Relaxed point defects in TaS2Cl2 (C2/m)

Each is one defect in a periodic cell, named by the atoms that it adds and removes. Nearby atoms may have rearranged, and its site needn't be the most stable one. Unless it was free, the lattice is the bulk crystal's, which may come from another functional.

One interstitial H atom (Cl20HS20Ta10, charge +1), relaxed in r2SCAN+rVV10:
51
Lattice="-8.5336 0 6.2501 -7.013 -5.5422 -6.2199 7.013 -5.5422 6.2199" pbc="T T T"
S -6.812 -5.519 -4.167
S -9.498 -5.526 -2.005
S -3.268 -5.522 -2.01
Cl -4.286 -8.753 -1.43
Cl -4.319 -2.329 -1.427
S -4.934 -5.528 -0.869
S -11.148 -5.527 -0.849
Ta -9.319 -6.948 0.028
Ta -3.118 -6.941 0.021
Ta -9.319 -4.107 0.03
Ta -3.117 -4.107 0.026
Ta 0.014 -1.4 0.028
S -13.697 -5.526 0.932
S -7.489 -5.528 0.904
S -1.276 -5.53 0.897
Cl -1.903 -8.838 1.396
Cl 1.188 -3.169 1.444
Cl -1.91 -2.251 1.428
Cl -8.128 -8.757 1.465
Cl 1.216 -7.882 1.459
Cl -5.006 -7.849 1.453
Cl -5.02 -3.216 1.458
Cl -8.137 -2.297 1.467
S -9.139 -5.53 2.062
S -2.927 -5.531 2.058
S -5.606 -5.516 4.222
S 0.609 -5.529 4.207
Cl -6.593 -8.767 4.827
Cl -0.398 -8.756 4.803
Cl -9.699 -7.859 4.841
Cl -3.496 -7.827 4.818
Cl -9.699 -3.207 4.841
Cl -3.504 -3.216 4.817
Cl -6.619 -2.273 4.832
Cl -0.387 -2.303 4.805
S 5.097 -5.776 5.024
S -7.246 -5.526 5.397
S -1.042 -5.527 5.364
H 4.794 -4.472 5.377
Ta 0.78 -6.955 6.241
Ta -5.394 -6.939 6.249
Ta 0.787 -4.111 6.242
Ta -8.465 -9.608 6.296
Ta -5.409 -4.094 6.251
S 2.624 -5.54 7.102
S -3.596 -5.514 7.167
Cl -4.23 -8.752 7.689
Cl -4.233 -2.292 7.691
S -5.281 -5.518 8.28
S 0.986 -5.535 8.272
S -1.614 -5.459 10.448

One interstitial H atom (Cl20HS20Ta10, charge -1), loosely relaxed in r2SCAN+rVV10:
51
Lattice="-8.5336 0 6.2501 -7.013 -5.5422 -6.2199 7.013 -5.5422 6.2199" pbc="T T T"
S -6.792 -5.558 -4.161
S -9.506 -5.554 -1.984
S -3.231 -5.554 -1.974
Cl -4.291 -8.777 -1.377
Cl -4.29 -2.334 -1.376
S -11.168 -5.554 -0.841
S -4.875 -5.555 -0.805
Ta 0 -9.681 0.029
Ta -9.348 -6.975 0.048
Ta -9.347 -4.135 0.049
Ta -0.001 -1.431 0.029
Ta -3.034 -6.965 0.064
Ta -3.033 -4.148 0.066
S -13.701 -5.557 0.895
S -7.511 -5.556 0.932
S -1.115 -5.558 0.885
Cl -8.138 -8.795 1.473
Cl -1.899 -8.793 1.495
Cl 1.204 -7.974 1.506
Cl -5.004 -7.874 1.482
Cl -5.006 -3.241 1.481
Cl 1.202 -3.14 1.508
Cl -8.138 -2.316 1.473
Cl -1.899 -2.321 1.496
S -9.162 -5.558 2.087
S -2.853 -5.559 2.075
H -4.117 -5.552 3.724
S -5.445 -5.551 4.103
S 0.648 -5.553 4.233
Cl -6.668 -8.788 4.795
Cl -0.385 -8.791 4.838
Cl -9.735 -7.91 4.839
Cl -3.518 -7.934 4.806
Cl -9.736 -3.203 4.841
Cl -3.52 -3.174 4.808
Cl -6.669 -2.325 4.796
Cl -0.384 -2.318 4.838
S -1.018 -5.554 5.371
S 5.158 -5.555 5.409
S -7.482 -5.555 5.645
Ta -5.538 -6.937 6.203
Ta -5.541 -4.175 6.206
Ta 0.808 -6.979 6.267
Ta 0.809 -4.132 6.268
S -3.658 -5.556 7.022
S 2.632 -5.557 7.156
Cl -4.239 -8.771 7.68
Cl -4.24 -2.341 7.681
S -5.263 -5.56 8.252
S 0.972 -5.558 8.3
S -1.757 -5.555 10.461

One interstitial H atom (Cl20HS20Ta10, atomic moments summing to 0.7 μB), loosely relaxed in r2SCAN+rVV10:
51
Lattice="-8.5336 0 6.2501 -7.013 -5.5422 -6.2199 7.013 -5.5422 6.2199" pbc="T T T"
S -6.828 -5.558 -4.161
S -9.497 -5.554 -1.974
S -3.249 -5.554 -2
Cl -4.294 -8.781 -1.396
Cl -4.293 -2.329 -1.396
S -11.153 -5.555 -0.822
S -4.899 -5.555 -0.839
Ta -0.029 -9.682 0.03
Ta -3.064 -6.97 0.036
Ta -3.063 -4.142 0.036
Ta -0.028 -1.43 0.029
Ta -9.323 -6.973 0.055
Ta -9.323 -4.138 0.056
S -13.729 -5.556 0.906
S -1.183 -5.557 0.907
S -7.501 -5.556 0.962
Cl -8.152 -8.798 1.477
Cl -1.918 -8.789 1.479
Cl 1.197 -7.963 1.495
Cl -5.018 -7.87 1.466
Cl -5.021 -3.245 1.465
Cl 1.197 -3.149 1.496
Cl -8.153 -2.312 1.476
Cl -1.918 -2.324 1.479
S -2.892 -5.558 2.044
S -9.17 -5.558 2.098
H -3.994 -5.554 3.902
S -5.342 -5.553 4.155
S 0.641 -5.553 4.225
Cl -6.637 -8.799 4.811
Cl -0.387 -8.796 4.839
Cl -3.519 -7.954 4.805
Cl -9.718 -7.89 4.833
Cl -9.717 -3.222 4.833
Cl -3.519 -3.157 4.806
Cl -6.636 -2.312 4.811
Cl -0.386 -2.314 4.839
S -1.025 -5.554 5.363
S 5.147 -5.556 5.381
S -7.397 -5.556 5.719
Ta -5.517 -7.02 6.196
Ta -5.518 -4.091 6.198
Ta 0.802 -6.979 6.259
Ta 0.803 -4.132 6.26
S -3.667 -5.556 6.979
S 2.626 -5.558 7.148
Cl -4.26 -8.763 7.676
Cl -4.26 -2.35 7.677
S -5.257 -5.558 8.229
S 0.967 -5.558 8.292
S -1.746 -5.554 10.458
